Relaxed structures: P63/mmc Be(0001) on Pnma Cr3C(010)

21 cells of Be(0001) on 4 of Cr3C(010), with [21-30] along [102]; the film is strained by +0.1% and −0.4% in the plane and +0.1% along its normal. The learned potential PET-MAD placed the film on the substrate, for up to three pairs of terminations. DFT then relaxed up to 6 Å on each side of the interface, with the rest of the substrate held and the rest of the film rigid, and the same atoms of each slab alone.

The interface (Be126C32Cr96), relaxed in r2SCAN+rVV10:
254
Lattice="8.9398 5.187 0 -8.9398 5.187 0 0 0 35.84" pbc="T T F"
Cr -1.589 2.507 6.706
Cr 2.881 2.507 6.706
C -4.283 3.287 6.731
C 0.187 3.287 6.731
C 4.657 3.287 6.731
Cr -5.119 5.1 6.702
Cr -0.649 5.1 6.702
Cr 3.821 5.1 6.702
Cr 8.29 5.1 6.702
C -6.895 5.879 6.731
C -2.425 5.879 6.731
C 2.044 5.879 6.731
C 6.514 5.879 6.731
Cr -1.589 7.694 6.706
Cr 2.881 7.694 6.706
C 0.187 8.474 6.731
Cr 0.685 1.655 7.72
Cr -2.922 4.248 7.719
Cr 1.547 4.248 7.719
Cr 6.017 4.248 7.719
Cr -3.785 6.842 7.72
Cr 0.685 6.842 7.72
Cr 5.155 6.843 7.72
Cr 1.547 9.435 7.719
Cr -1.522 0.909 8.599
Cr -5.18 3.505 8.601
Cr -0.711 3.505 8.601
Cr 3.759 3.505 8.601
Cr -5.992 6.096 8.599
Cr -1.522 6.096 8.599
Cr 2.948 6.096 8.599
Cr -0.711 8.692 8.601
C -0.291 1.926 9.835
Cr -2.942 2.753 9.798
Cr 1.527 2.753 9.798
C -6.411 4.521 9.837
C -1.941 4.521 9.837
C 2.529 4.521 9.837
C 6.999 4.521 9.837
Cr -8.232 5.345 9.799
Cr -3.762 5.345 9.799
Cr 0.708 5.345 9.799
Cr 5.178 5.345 9.799
C -4.761 7.113 9.835
C -0.291 7.113 9.835
C 4.179 7.113 9.835
Cr -2.942 7.94 9.798
Cr 1.528 7.94 9.798
Cr -1.521 0.904 11.105
Cr -5.184 3.497 11.105
Cr -0.714 3.497 11.105
Cr 3.756 3.497 11.105
Cr -5.991 6.091 11.105
Cr -1.521 6.091 11.105
Cr 2.949 6.091 11.105
Cr -0.714 8.684 11.105
Cr 0.714 1.69 11.831
Cr -2.949 4.283 11.831
Cr 1.521 4.283 11.831
Cr 5.991 4.283 11.831
Cr -3.756 6.877 11.831
Cr 0.714 6.877 11.831
Cr 5.184 6.877 11.831
Cr 1.521 9.47 11.831
Cr -1.546 2.464 13.107
Cr 2.924 2.464 13.107
C -4.152 3.247 13.107
C 0.318 3.247 13.107
C 4.788 3.247 13.107
Cr -5.159 5.058 13.107
Cr -0.689 5.058 13.107
Cr 3.781 5.058 13.107
Cr 8.251 5.058 13.107
C -7.023 5.841 13.107
C -2.553 5.841 13.107
C 1.917 5.841 13.107
C 6.387 5.841 13.107
Cr -1.546 7.651 13.107
Cr 2.924 7.651 13.107
C 0.318 8.434 13.107
Cr 0.697 1.665 14.343
Cr -2.947 4.276 14.358
Cr 1.522 4.291 14.366
Cr 6.004 4.273 14.387
Cr -3.737 6.874 14.375
Cr 0.719 6.897 14.389
Cr 5.165 6.874 14.357
Cr 1.524 9.453 14.363
Cr -0.711 3.483 15.093
Cr 3.799 3.5 15.135
Cr -5.974 6.07 15.136
Cr -1.483 6.105 15.139
Cr -1.579 0.94 15.164
Cr -5.202 3.538 15.161
Cr 2.929 6.094 15.154
Cr -0.731 8.715 15.155
C -0.274 1.919 16.317
Cr -3.007 2.778 16.342
Cr 1.567 2.759 16.258
Cr -8.289 5.354 16.314
C -4.72 7.081 16.328
C -6.488 4.487 16.357
C -1.865 4.514 16.351
C 2.627 4.535 16.402
Cr -3.685 5.318 16.383
Cr 0.723 5.318 16.383
Cr 5.115 5.385 16.38
C -0.287 7.157 16.398
C 3.998 7.209 16.417
Cr -2.881 7.928 16.431
C 6.987 4.607 16.482
Cr 1.639 7.845 16.495
Cr -0.66 3.451 17.551
Cr -5.957 6.028 17.572
Cr -1.587 1.124 17.718
Cr 3.778 3.378 17.669
Cr -1.474 6.039 17.674
Cr -0.735 8.742 17.704
Cr -5.137 3.691 17.825
Cr 2.956 6.039 17.819
Cr 4.968 6.92 18.245
Cr 1.238 9.623 18.22
Cr 1.047 1.869 18.298
Cr 1.672 4.122 18.297
Cr -3.724 6.623 18.27
Cr -2.665 4.015 18.418
Cr 5.788 4.452 18.427
Cr 0.533 6.811 18.41
Be 2.454 7.619 19.565
Be -0.35 4.627 19.666
Be 7.91 5.104 19.715
Be -5.838 6.931 19.821
Be -1.675 8.039 19.755
Be -0.733 2.31 19.857
Be 3.519 3.967 20.013
Be -6.203 4.546 19.997
Be -4.377 3.049 20.108
Be -4.151 5.226 20.068
Be 1.769 5.454 20.134
Be -2.136 5.915 20.065
Be 4.098 6.018 20.137
Be 6.234 6.616 20.148
Be 1.044 0.726 20.22
Be -3.759 7.627 20.24
Be 0.556 8.748 20.151
Be 1.373 3.074 20.289
Be -2.336 3.744 20.484
Be 5.757 4.496 20.525
Be -0.011 6.661 20.462
Be -0.325 1.049 21.93
Be 3.882 2.591 21.945
Be -5.466 5.519 21.9
Be 3.1 8.453 21.895
Be -0.776 9.19 21.914
Be 1.774 1.807 22.004
Be 0.06 3.309 21.987
Be -3.722 4.068 22.038
Be 2.213 4.067 22.005
Be -7.568 4.725 21.988
Be -1.556 4.849 22.037
Be 4.36 4.791 22.046
Be -3.342 6.257 22.02
Be 2.686 6.268 21.986
Be -1.226 7.014 22.049
Be 4.849 7.008 21.994
Be -1.99 2.523 22.07
Be 0.561 5.513 22.085
Be 6.507 5.52 22.115
Be 0.957 7.709 22.059
Be -2.907 8.46 22.122
Be 0.975 0.808 23.829
Be -0.712 2.285 23.805
Be -4.563 3.045 23.815
Be 1.398 3.035 23.841
Be 3.515 3.781 23.809
Be -6.273 4.517 23.783
Be -0.303 4.526 23.812
Be -4.153 5.26 23.818
Be 1.832 5.268 23.839
Be 7.796 5.26 23.807
Be -2.036 6.007 23.838
Be 3.957 6.02 23.823
Be -5.851 6.741 23.778
Be 6.074 6.755 23.848
Be -3.737 7.485 23.849
Be 2.245 7.488 23.791
Be -1.591 8.238 23.817
Be 0.538 8.97 23.828
Be -2.435 3.789 23.855
Be 5.642 4.526 23.882
Be 0.11 6.752 23.867
Be -0.321 1.07 25.634
Be 1.808 1.811 25.634
Be -2.024 2.552 25.634
Be 3.936 2.552 25.634
Be 0.105 3.293 25.634
Be -3.726 4.034 25.634
Be 2.233 4.034 25.634
Be -7.558 4.775 25.634
Be -1.598 4.775 25.634
Be 4.362 4.775 25.634
Be -5.429 5.516 25.634
Be 0.531 5.516 25.634
Be 6.49 5.516 25.634
Be -3.301 6.257 25.634
Be 2.659 6.257 25.634
Be -1.172 6.998 25.634
Be 4.788 6.998 25.634
Be 0.956 7.739 25.634
Be -2.875 8.48 25.634
Be 3.085 8.48 25.634
Be -0.746 9.221 25.634
Be 0.959 0.821 27.42
Be -0.744 2.303 27.42
Be -4.575 3.044 27.42
Be 1.385 3.044 27.42
Be -2.447 3.785 27.42
Be 3.513 3.785 27.42
Be -6.278 4.526 27.42
Be -0.318 4.526 27.42
Be 5.642 4.526 27.42
Be -4.149 5.267 27.42
Be 1.81 5.267 27.42
Be 7.77 5.267 27.42
Be -2.021 6.008 27.42
Be 3.939 6.008 27.42
Be -5.852 6.749 27.42
Be 0.108 6.749 27.42
Be 6.067 6.749 27.42
Be -3.724 7.49 27.42
Be 2.236 7.49 27.42
Be -1.595 8.231 27.42
Be 0.533 8.972 27.42
Be -0.32 1.072 29.25
Be 1.808 1.813 29.25
Be -2.023 2.554 29.25
Be 3.937 2.554 29.25
Be 0.105 3.295 29.25
Be -3.726 4.036 29.25
Be 2.234 4.036 29.25
Be -7.557 4.777 29.25
Be -1.597 4.777 29.25
Be 4.362 4.777 29.25
Be -5.429 5.518 29.25
Be 0.531 5.518 29.25
Be 6.491 5.518 29.25
Be -3.3 6.259 29.25
Be 2.66 6.259 29.25
Be -1.172 7 29.25
Be 4.788 7 29.25
Be 0.957 7.741 29.25
Be -2.875 8.482 29.25
Be 3.085 8.482 29.25
Be -0.746 9.223 29.25

The strained slab of P63/mmc Be(0001) alone (Be126), relaxed in r2SCAN+rVV10:
126
Lattice="8.9398 5.187 0 -8.9398 5.187 0 0 0 22.4" pbc="T T F"
Be 0.934 0.84 6.62
Be -0.768 2.322 6.62
Be -4.6 3.063 6.62
Be 1.36 3.063 6.62
Be -2.471 3.804 6.62
Be 3.489 3.804 6.62
Be -6.303 4.545 6.62
Be -0.343 4.545 6.62
Be 5.617 4.545 6.62
Be -4.174 5.286 6.62
Be 1.786 5.286 6.62
Be 7.746 5.286 6.62
Be -2.045 6.027 6.62
Be 3.914 6.027 6.62
Be -5.877 6.768 6.62
Be 0.083 6.768 6.62
Be 6.043 6.768 6.62
Be -3.748 7.509 6.62
Be 2.212 7.509 6.62
Be -1.62 8.25 6.62
Be 0.509 8.991 6.62
Be -0.336 1.108 8.463
Be 1.793 1.849 8.463
Be -2.038 2.59 8.463
Be 3.921 2.59 8.463
Be 0.09 3.331 8.463
Be -3.741 4.072 8.463
Be 2.219 4.072 8.463
Be -7.572 4.813 8.463
Be -1.613 4.813 8.463
Be 4.347 4.813 8.463
Be -5.444 5.554 8.463
Be 0.516 5.554 8.463
Be 6.476 5.554 8.463
Be -3.315 6.295 8.463
Be 2.644 6.295 8.463
Be -1.187 7.036 8.463
Be 4.773 7.036 8.463
Be 0.942 7.777 8.463
Be -2.89 8.518 8.463
Be 3.07 8.518 8.463
Be -0.761 9.259 8.463
Be 0.941 0.849 10.28
Be -0.761 2.331 10.279
Be -4.593 3.072 10.279
Be 1.367 3.072 10.28
Be -2.464 3.813 10.279
Be 3.496 3.813 10.279
Be -6.295 4.554 10.279
Be -0.336 4.554 10.279
Be 5.624 4.554 10.279
Be -4.167 5.295 10.279
Be 1.793 5.295 10.28
Be 7.753 5.295 10.279
Be -2.038 6.036 10.279
Be 3.921 6.036 10.279
Be -5.87 6.777 10.279
Be 0.09 6.777 10.279
Be 6.05 6.777 10.279
Be -3.741 7.518 10.279
Be 2.219 7.518 10.279
Be -1.613 8.259 10.279
Be 0.516 9 10.279
Be -0.344 1.101 12.09
Be 1.784 1.842 12.09
Be -2.047 2.583 12.09
Be 3.913 2.583 12.09
Be 0.082 3.324 12.09
Be -3.75 4.065 12.09
Be 2.21 4.065 12.09
Be -7.581 4.806 12.09
Be -1.621 4.806 12.09
Be 4.339 4.806 12.09
Be -5.452 5.547 12.09
Be 0.507 5.547 12.09
Be 6.467 5.547 12.09
Be -3.324 6.288 12.09
Be 2.636 6.288 12.09
Be -1.196 7.029 12.09
Be 4.764 7.029 12.09
Be 0.933 7.77 12.09
Be -2.898 8.511 12.09
Be 3.062 8.511 12.09
Be -0.77 9.252 12.09
Be 0.936 0.852 13.876
Be -0.767 2.334 13.876
Be -4.598 3.075 13.876
Be 1.361 3.075 13.876
Be -2.47 3.816 13.876
Be 3.49 3.816 13.876
Be -6.301 4.557 13.876
Be -0.341 4.557 13.876
Be 5.618 4.557 13.876
Be -4.173 5.298 13.876
Be 1.787 5.298 13.876
Be 7.747 5.298 13.876
Be -2.044 6.039 13.876
Be 3.916 6.039 13.876
Be -5.875 6.78 13.876
Be 0.084 6.78 13.876
Be 6.044 6.78 13.876
Be -3.747 7.521 13.876
Be 2.213 7.521 13.876
Be -1.618 8.262 13.876
Be 0.51 9.003 13.876
Be -0.344 1.103 15.706
Be 1.785 1.844 15.706
Be -2.046 2.585 15.706
Be 3.913 2.585 15.706
Be 0.082 3.326 15.706
Be -3.749 4.067 15.706
Be 2.211 4.067 15.706
Be -7.581 4.808 15.706
Be -1.621 4.808 15.706
Be 4.339 4.808 15.706
Be -5.452 5.549 15.706
Be 0.508 5.549 15.706
Be 6.468 5.549 15.706
Be -3.324 6.29 15.706
Be 2.636 6.29 15.706
Be -1.195 7.031 15.706
Be 4.765 7.031 15.706
Be 0.933 7.772 15.706
Be -2.898 8.513 15.706
Be 3.062 8.513 15.706
Be -0.769 9.254 15.706

The interface (Be126C32Cr96), relaxed in r2SCAN+rVV10:
254
Lattice="8.9398 5.187 0 -8.9398 5.187 0 0 0 35.84" pbc="T T F"
Cr 0.607 1.56 6.542
Cr -2.843 4.159 6.54
Cr 1.627 4.159 6.54
Cr 6.097 4.159 6.54
Cr -3.863 6.747 6.542
Cr 0.607 6.747 6.542
Cr 5.077 6.747 6.542
Cr 1.627 9.346 6.54
Cr -1.541 2.429 7.445
Cr 2.929 2.429 7.445
Cr -5.166 5.018 7.445
Cr -0.696 5.018 7.445
Cr 3.774 5.018 7.445
Cr 8.244 5.018 7.445
Cr -1.541 7.616 7.445
Cr 2.929 7.616 7.445
C -4.238 3.258 7.553
C 0.232 3.258 7.553
C 4.702 3.258 7.553
C -6.934 5.852 7.555
C -2.464 5.852 7.555
C 2.006 5.852 7.555
C 6.476 5.852 7.555
C 0.232 8.445 7.553
Cr 0.675 1.634 8.757
Cr -2.915 4.229 8.761
Cr 1.555 4.229 8.761
Cr 6.025 4.229 8.761
Cr -3.795 6.821 8.757
Cr 0.675 6.821 8.757
Cr 5.145 6.821 8.757
Cr 1.555 9.416 8.761
Cr -1.563 0.919 9.527
Cr -5.141 3.512 9.527
Cr -0.671 3.512 9.527
Cr 3.799 3.512 9.527
Cr -6.033 6.106 9.527
Cr -1.563 6.106 9.527
Cr 2.907 6.106 9.527
Cr -0.671 8.699 9.527
C -0.319 1.942 10.786
Cr -2.924 2.751 10.812
Cr 1.546 2.751 10.812
C -6.383 4.535 10.788
C -1.913 4.535 10.788
C 2.557 4.535 10.788
C 7.026 4.535 10.788
Cr -8.252 5.345 10.81
Cr -3.782 5.345 10.81
Cr 0.688 5.345 10.81
Cr 5.158 5.345 10.81
C -4.789 7.129 10.786
C -0.319 7.129 10.786
C 4.151 7.129 10.786
Cr -2.924 7.938 10.812
Cr 1.546 7.938 10.812
Cr -1.521 0.904 12.075
Cr -5.184 3.497 12.075
Cr -0.714 3.497 12.075
Cr 3.756 3.497 12.075
Cr -5.991 6.091 12.075
Cr -1.521 6.091 12.075
Cr 2.949 6.091 12.075
Cr -0.714 8.684 12.075
Cr 0.714 1.69 12.802
Cr -2.949 4.283 12.802
Cr 1.521 4.283 12.802
Cr 5.991 4.283 12.802
Cr -3.756 6.877 12.802
Cr 0.714 6.877 12.802
Cr 5.184 6.877 12.802
Cr 1.521 9.47 12.802
Cr -1.57 2.48 14.069
Cr 2.94 2.457 14.08
C -4.139 3.244 14.066
C 4.816 3.235 14.098
C 0.316 3.254 14.069
Cr 3.798 5.044 14.094
Cr -5.143 5.063 14.075
Cr -0.698 5.058 14.074
Cr 8.234 5.065 14.066
C -7.023 5.842 14.056
C -2.574 5.833 14.07
C 1.926 5.83 14.07
C 6.367 5.841 14.076
Cr 2.936 7.635 14.079
Cr -1.574 7.65 14.067
C 0.294 8.427 14.052
Cr 1.496 9.449 15.324
Cr 0.707 1.692 15.364
Cr -2.992 4.293 15.397
Cr 1.535 4.266 15.39
Cr 5.983 4.29 15.398
Cr -3.75 6.868 15.401
Cr 0.735 6.862 15.351
Cr 5.192 6.887 15.374
Cr -5.185 3.531 16.046
Cr -0.699 3.533 16.04
Cr -6.067 6.116 16.026
Cr -1.561 6.134 16.041
Cr -0.694 8.728 16.018
Cr -1.558 0.983 16.058
Cr 3.726 3.466 16.12
Cr 2.941 6.066 16.075
C -6.556 4.475 17.166
C -2.004 4.577 17.216
C -4.746 7.019 17.246
C -0.261 7.102 17.174
C 4.226 7.135 17.195
C -0.29 1.942 17.269
C 7.094 4.604 17.276
C 2.519 4.41 17.409
Cr -8.339 5.318 17.392
Cr -2.983 8.092 17.435
Cr 0.786 5.365 17.471
Cr 5.246 5.442 17.478
Cr 1.475 7.915 17.509
Cr 1.498 2.689 17.585
Cr -3.024 2.89 17.567
Cr -3.556 5.539 17.974
Cr -5.394 3.405 18.411
Cr -0.676 3.632 18.363
Cr -6.082 5.949 18.365
Cr 3.093 6.035 18.455
Cr -1.342 6.141 18.488
Cr -0.792 8.567 18.486
Cr -1.545 1.013 18.556
Cr 3.912 3.331 18.606
Be 1.758 4.176 19.421
Be 5.798 4.594 19.67
Be 5.193 6.874 19.721
Be -2.769 7.613 19.84
Be -8.333 5.508 19.936
Be 1.254 6.305 19.93
Be 1.056 8.538 20.074
Be 2.31 1.978 20.212
Be 0.086 2.493 20.231
Be -2.023 3.081 20.181
Be -4.137 4.034 20.182
Be -4.568 6.284 20.247
Be -0.358 4.811 20.294
Be -2.471 5.422 20.329
Be -6.216 4.774 20.359
Be 3.608 5.249 20.427
Be -0.743 7.104 20.449
Be 3.124 7.568 20.37
Be -1.051 9.322 20.508
Be -1.549 1.017 20.646
Be 4.247 3.245 20.675
Be 0.953 1.549 22.041
Be -3.319 2.942 22.047
Be -7.604 4.489 22.044
Be -5.454 3.698 22.137
Be 0.541 3.751 22.099
Be -1.616 4.448 22.142
Be -3.756 5.18 22.102
Be 2.217 5.236 22.146
Be -5.854 5.989 22.141
Be 0.104 5.958 22.114
Be 1.766 7.439 22.077
Be -2.505 8.899 22.078
Be -1.183 2.274 22.234
Be 2.689 3.039 22.172
Be 6.022 5.926 22.194
Be -2.02 6.671 22.164
Be 3.911 6.66 22.182
Be -0.359 8.191 22.241
Be 4.335 4.48 22.307
Be 8.149 5.221 22.296
Be -4.127 7.382 22.271
Be -4.165 3.979 23.945
Be 1.812 3.989 23.937
Be -8.398 5.482 23.943
Be 1.381 6.216 23.932
Be 0.961 8.448 23.944
Be -1.608 1.034 24.03
Be 2.242 1.766 23.961
Be 0.108 2.514 23.966
Be 3.932 3.231 24.035
Be -2.038 3.251 23.964
Be -6.282 4.722 23.961
Be -0.325 4.726 23.964
Be 5.652 4.721 23.98
Be -2.457 5.461 23.969
Be 3.499 5.473 24.017
Be -4.589 6.185 23.981
Be -0.743 6.937 23.995
Be 5.203 6.954 23.953
Be -2.853 7.68 23.966
Be 3.079 7.692 23.98
Be -1.18 9.17 24.017
Be 0.943 1.51 25.782
Be -1.185 2.251 25.782
Be -3.314 2.992 25.782
Be 2.646 2.992 25.782
Be -5.442 3.733 25.782
Be 0.518 3.733 25.782
Be -7.571 4.474 25.782
Be -1.611 4.474 25.782
Be 4.349 4.474 25.782
Be -3.739 5.215 25.782
Be 2.22 5.215 25.782
Be 8.18 5.215 25.782
Be -5.868 5.956 25.782
Be 0.092 5.956 25.782
Be 6.052 5.956 25.782
Be -2.037 6.697 25.782
Be 3.923 6.697 25.782
Be -4.165 7.438 25.782
Be 1.795 7.438 25.782
Be -0.334 8.179 25.782
Be -2.462 8.92 25.782
Be -1.608 1.018 27.568
Be 2.223 1.759 27.568
Be 0.095 2.5 27.568
Be -2.034 3.241 27.568
Be 3.926 3.241 27.568
Be -4.162 3.982 27.568
Be 1.797 3.982 27.568
Be -6.291 4.723 27.568
Be -0.331 4.723 27.568
Be 5.629 4.723 27.568
Be -8.419 5.464 27.568
Be -2.46 5.464 27.568
Be 3.5 5.464 27.568
Be -4.588 6.205 27.568
Be 1.372 6.205 27.568
Be -0.757 6.946 27.568
Be 5.203 6.946 27.568
Be -2.885 7.687 27.568
Be 3.075 7.687 27.568
Be 0.946 8.428 27.568
Be -1.182 9.169 27.568
Be 0.944 1.508 29.398
Be -1.185 2.249 29.398
Be -3.313 2.99 29.398
Be 2.647 2.99 29.398
Be -5.442 3.731 29.398
Be 0.518 3.731 29.398
Be -7.57 4.473 29.398
Be -1.61 4.473 29.398
Be 4.349 4.473 29.398
Be -3.739 5.213 29.398
Be 2.221 5.213 29.398
Be 8.181 5.214 29.398
Be -5.867 5.955 29.398
Be 0.092 5.954 29.398
Be 6.052 5.955 29.398
Be -2.036 6.695 29.398
Be 3.924 6.696 29.398
Be -4.165 7.436 29.398
Be 1.795 7.436 29.398
Be -0.333 8.178 29.398
Be -2.462 8.918 29.398

The interface (Be126C32Cr96), relaxed in r2SCAN+rVV10:
254
Lattice="8.9398 5.187 0 -8.9398 5.187 0 0 0 35.84" pbc="T T F"
Cr -5.431 3.298 6.709
Cr -0.961 3.299 6.709
Cr 3.509 3.298 6.709
Cr -5.717 5.885 6.7
Cr -1.247 5.885 6.7
Cr 3.223 5.885 6.7
Cr 7.693 5.885 6.7
Cr -0.961 8.486 6.709
Cr 0.787 1.71 7.246
Cr -3.014 4.321 7.244
Cr 1.456 4.321 7.244
Cr 5.925 4.321 7.244
Cr -3.683 6.897 7.246
Cr 0.787 6.897 7.246
Cr 5.257 6.897 7.246
Cr 1.455 9.508 7.244
Cr -1.551 2.415 8.501
Cr 2.919 2.415 8.501
C -4.113 3.216 8.542
C 0.357 3.216 8.542
C 4.827 3.216 8.542
Cr -5.154 5.006 8.506
Cr -0.684 5.006 8.506
Cr 3.786 5.006 8.506
Cr 8.256 5.006 8.506
Cr -1.551 7.602 8.501
Cr 2.919 7.602 8.501
C 0.357 8.403 8.542
C -7.052 5.81 8.552
C -2.582 5.81 8.552
C 1.888 5.81 8.552
C 6.358 5.81 8.552
Cr 0.662 1.644 9.777
Cr -2.897 4.236 9.781
Cr 1.573 4.236 9.781
Cr 6.042 4.236 9.781
Cr -3.808 6.831 9.777
Cr 0.662 6.831 9.777
Cr 5.132 6.831 9.777
Cr 1.573 9.423 9.781
Cr -1.561 0.917 10.57
Cr -5.142 3.509 10.572
Cr -0.672 3.509 10.572
Cr 3.798 3.51 10.572
Cr -6.031 6.104 10.57
Cr -1.561 6.104 10.57
Cr 2.909 6.104 10.57
Cr -0.672 8.697 10.572
C -0.318 1.94 11.806
Cr -2.924 2.723 11.806
Cr 1.546 2.723 11.806
C -6.387 4.533 11.806
C -1.917 4.533 11.806
C 2.553 4.533 11.806
C 7.023 4.533 11.806
Cr -8.251 5.316 11.806
Cr -3.781 5.316 11.806
Cr 0.689 5.316 11.806
Cr 5.159 5.316 11.806
C -4.788 7.127 11.806
C -0.318 7.127 11.806
C 4.152 7.127 11.806
Cr -2.924 7.91 11.806
Cr 1.546 7.91 11.806
Cr -1.521 0.904 13.082
Cr -5.184 3.497 13.082
Cr -0.714 3.497 13.082
Cr 3.756 3.497 13.082
Cr -5.991 6.091 13.082
Cr -1.521 6.091 13.082
Cr 2.949 6.091 13.082
Cr -0.714 8.684 13.082
Cr 0.653 1.633 13.788
Cr -2.888 4.241 13.788
Cr 6.054 4.226 13.804
Cr 1.484 4.293 13.794
Cr 0.653 6.832 13.805
Cr -3.723 6.896 13.803
Cr 5.219 6.881 13.801
Cr 1.489 9.469 13.813
Cr 2.924 2.418 15.025
C -4.101 3.226 15.049
C 0.276 3.224 14.979
Cr -5.167 5.026 15.014
Cr 3.784 5.013 15.031
C -2.528 5.835 14.993
C 6.406 5.812 15.003
Cr 2.918 7.623 15.03
C 0.29 8.419 15.018
C 4.816 3.233 15.089
C -7.067 5.816 15.072
C 1.889 5.825 15.068
Cr -1.529 2.396 15.281
Cr -0.725 4.986 15.298
Cr 8.217 4.989 15.314
Cr -1.518 7.586 15.318
Cr 0.623 1.716 16.318
Cr 1.487 4.207 16.293
Cr -2.845 4.331 16.32
Cr -3.753 6.814 16.323
Cr 5.196 6.812 16.329
Cr 0.637 6.901 16.347
Cr 6.077 4.301 16.358
Cr 1.498 9.421 16.363
Cr -5.125 3.541 16.906
Cr 3.738 3.519 17.003
Cr 2.934 6.022 16.967
Cr -6.04 6.12 16.969
Cr -1.542 0.921 17.824
Cr -0.696 3.535 17.821
Cr -1.476 6.171 17.904
Cr -0.651 8.714 17.903
C 4.013 7.177 18.128
C 0.128 1.829 18.17
C -6.181 4.556 18.225
Cr -3.09 2.671 18.327
C -2.328 4.47 18.263
Cr 0.952 5.254 18.322
Cr -4.033 5.359 18.311
Cr -3.13 7.885 18.272
Cr 1.972 7.874 18.276
Cr 1.81 2.821 18.426
C 6.616 4.444 18.382
Cr 4.865 5.319 18.359
C 0.209 7.045 18.355
C -5.007 7.153 18.352
C 2.853 4.642 18.533
Cr -8.012 5.296 18.545
Be 3.767 3.377 19.505
Be -5.976 6.041 19.485
Be -0.574 1.751 19.872
Be 7.869 4.751 19.95
Be -2.179 5.375 19.997
Be 4.24 7.479 19.96
Be -0.062 3.888 20.127
Be -6.4 3.96 20.092
Be -1.634 7.608 20.06
Be 0.521 8.456 20.085
Be 5.682 3.988 20.209
Be 1.938 4.53 20.239
Be -0.005 6.107 20.166
Be 6.146 6.221 20.154
Be -3.829 6.82 20.197
Be -2.321 3.13 20.344
Be 2.124 6.824 20.3
Be -4.197 4.547 20.355
Be 3.933 5.37 20.372
Be 1.623 2.294 20.534
Be -7.899 5.403 20.634
Be 0.072 2.663 22.028
Be 4.312 4.124 22.05
Be -1.592 4.205 21.983
Be -5.524 4.919 22.031
Be 0.523 4.926 22.047
Be 6.471 4.903 22.007
Be -3.385 5.651 22.047
Be -1.247 6.412 21.976
Be -5.128 7.123 22.031
Be 0.887 7.143 22.041
Be -2.956 7.861 22.018
Be 3.091 7.873 22.004
Be -0.783 8.643 21.965
Be -0.353 0.469 22.118
Be -2.033 1.919 22.094
Be -3.723 3.413 22.089
Be 2.65 5.638 22.055
Be 4.801 6.386 22.064
Be 2.174 3.435 22.187
Be 1.351 9.305 22.153
Be 1.754 1.221 22.282
Be -2.065 5.396 23.829
Be -1.641 7.621 23.838
Be 4.345 7.616 23.849
Be -0.765 1.69 23.859
Be 1.341 2.447 23.947
Be -2.47 3.176 23.894
Be 3.489 3.174 23.865
Be -6.291 3.893 23.879
Be -0.347 3.924 23.863
Be 5.613 3.913 23.873
Be -4.172 4.649 23.894
Be 7.737 4.643 23.855
Be 1.77 4.674 23.891
Be 3.916 5.401 23.882
Be -5.863 6.122 23.889
Be 0.061 6.138 23.853
Be 6.041 6.132 23.881
Be -3.755 6.877 23.88
Be 2.206 6.879 23.878
Be 0.492 8.344 23.869
Be -8.017 5.375 23.951
Be -0.358 0.458 25.686
Be 1.771 1.199 25.686
Be -2.06 1.94 25.686
Be 0.068 2.681 25.686
Be -3.763 3.422 25.686
Be 2.197 3.422 25.686
Be -1.635 4.163 25.686
Be 4.325 4.163 25.686
Be -5.466 4.904 25.686
Be 0.494 4.904 25.686
Be 6.454 4.904 25.686
Be -3.338 5.645 25.686
Be 2.622 5.645 25.686
Be -1.209 6.386 25.686
Be 4.751 6.386 25.686
Be -5.04 7.127 25.686
Be 0.92 7.127 25.686
Be -2.912 7.868 25.686
Be 3.048 7.868 25.686
Be -0.783 8.609 25.686
Be 1.345 9.35 25.686
Be -0.781 1.691 27.472
Be 1.348 2.432 27.472
Be -2.483 3.173 27.472
Be 3.476 3.173 27.472
Be -6.315 3.914 27.472
Be -0.355 3.914 27.472
Be 5.605 3.914 27.472
Be -4.186 4.655 27.472
Be 1.774 4.655 27.472
Be 7.733 4.655 27.472
Be -8.018 5.396 27.472
Be -2.058 5.396 27.472
Be 3.902 5.396 27.472
Be -5.889 6.137 27.472
Be 0.071 6.137 27.472
Be 6.031 6.137 27.472
Be -3.761 6.878 27.472
Be 2.199 6.878 27.472
Be -1.632 7.619 27.472
Be 4.328 7.619 27.472
Be 0.496 8.36 27.472
Be -0.357 0.459 29.302
Be 1.771 1.2 29.302
Be -2.06 1.941 29.302
Be 0.069 2.683 29.302
Be -3.763 3.424 29.302
Be 2.197 3.424 29.302
Be -1.634 4.164 29.302
Be 4.325 4.165 29.302
Be -5.466 4.905 29.302
Be 0.494 4.905 29.302
Be 6.454 4.906 29.302
Be -3.337 5.646 29.302
Be 2.623 5.646 29.302
Be -1.209 6.387 29.302
Be 4.751 6.388 29.302
Be -5.04 7.128 29.302
Be 0.92 7.128 29.302
Be -2.912 7.87 29.302
Be 3.048 7.869 29.302
Be -0.783 8.611 29.302
Be 1.346 9.351 29.302
